Relaxed surfaces of CuV4O10 (C2/m)

Miller indices refer to the conventional cell with roughly a = 11.5 Å, b = 3.6 Å, c = 9.5 Å, beta = 113.5°. A slab's termination, or an adsorbate's site, needn't be the most stable one. Unless it was free, the lattice is the bulk crystal's, which may come from another functional.

A (001) slab (4 Cu, 40 O and 16 V atoms), relaxed in r2SCAN with the first 28 atoms held:
60
Lattice="3.6223 0 0 0 11.624 0 0 0 29.6827" pbc="T T F"
O 0 0.852 11.726
O 0 4.312 11.747
O 1.811 6.664 11.726
O 1.811 10.125 11.747
V 0 0.875 13.351
V 0 4.339 13.366
V 1.811 6.688 13.351
V 1.811 10.151 13.366
O 1.811 0.485 13.652
O 0 6.297 13.652
O 0 2.564 13.848
O 1.811 4.668 13.815
O 1.811 8.376 13.848
O 0 10.48 13.815
O 0 0.714 15.835
O 1.811 6.526 15.835
O 0 4.423 15.868
O 1.811 10.235 15.868
O 1.811 2.793 16.031
O 0 8.605 16.031
V 0 2.403 16.332
V 1.811 4.751 16.317
V 1.811 8.215 16.332
V 0 10.563 16.317
O 1.811 4.778 17.936
O 0 10.59 17.936
O 0 2.427 17.957
O 1.811 8.239 17.957
O 0 1.086 7.303
O 1.811 3.203 7.261
O 1.811 6.898 7.302
O 0 9.015 7.261
O 0 5.301 7.358
O 1.811 11.113 7.358
V 1.811 1.482 7.752
V 1.811 4.921 7.769
V 0 7.294 7.751
V 0 10.733 7.769
O 1.811 1.476 9.37
O 1.811 4.931 9.385
O 0 7.288 9.37
O 0 10.743 9.385
Cu 1.811 0.005 10.577
Cu 0 5.817 10.577
Cu 1.811 3.274 19.106
Cu 0 9.085 19.106
O 1.811 1.802 20.313
O 0 4.159 20.297
O 0 7.614 20.313
O 1.811 9.971 20.298
V 1.811 1.796 21.931
V 0 4.169 21.913
V 0 7.608 21.931
V 1.811 9.981 21.913
O 1.811 3.789 22.325
O 0 9.601 22.325
O 1.811 0.075 22.422
O 0 2.192 22.38
O 0 5.887 22.422
O 1.811 8.004 22.38
